Relaxed point defects in Th2AgSi2Zn (P-6m2)

Each is one defect in a periodic cell, named by the atoms that it adds and removes. Nearby atoms may have rearranged, and its site needn't be the most stable one. Unless it was free, the lattice is the bulk crystal's, which may come from another functional.

One Zn vacancy (Ag8Si16Th16Zn7), relaxed in r2SCAN+rVV10:
47
Lattice="-6.3408 -3.6609 -8.3547 2.1136 10.9826 0 4.2272 21.9652 -16.7093" pbc="T T T"
Th -2.106 18.309 -22.921
Th 0.001 21.953 -22.922
Zn -2.109 15.841 -20.887
Si -0.004 24.387 -20.887
Si 2.108 28.062 -20.887
Th -2.106 18.309 -18.853
Th 0.001 21.953 -18.852
Th 2.113 25.616 -18.807
Si 0.004 19.527 -16.763
Ag -2.117 13.421 -16.709
Si -2.116 15.865 -16.708
Ag -0.001 17.086 -16.719
Ag 2.115 20.746 -16.701
Si 2.113 23.183 -16.711
Ag 4.229 24.404 -16.7
Si 4.228 26.847 -16.709
Th -4.222 7.324 -14.616
Th -2.112 10.987 -14.62
Th -0.009 14.648 -14.611
Th 2.118 18.304 -14.62
Zn -4.22 4.904 -12.532
Zn -2.105 8.547 -12.532
Zn -0.018 12.218 -12.532
Si -2.132 13.429 -12.532
Zn 2.093 15.866 -12.532
Si 0.002 17.098 -12.532
Si 2.116 20.746 -12.532
Si 4.221 24.403 -12.532
Th -0.009 14.648 -10.453
Th -4.222 7.324 -10.448
Th -2.112 10.987 -10.444
Th 2.118 18.304 -10.444
Ag -4.23 2.439 -8.355
Si -4.23 4.882 -8.356
Ag 0.002 9.763 -8.363
Si -0.001 12.2 -8.353
Ag 2.115 13.421 -8.364
Si 2.114 15.864 -8.355
Ag -2.115 6.104 -8.345
Si -2.11 8.544 -8.301
Th -2.114 3.651 -6.257
Th -0.01 7.329 -6.212
Zn -2.09 1.216 -4.177
Zn -0.008 4.863 -4.177
Si -0.01 9.757 -4.177
Si 2.126 13.418 -4.177
Th -0.01 7.329 -2.142
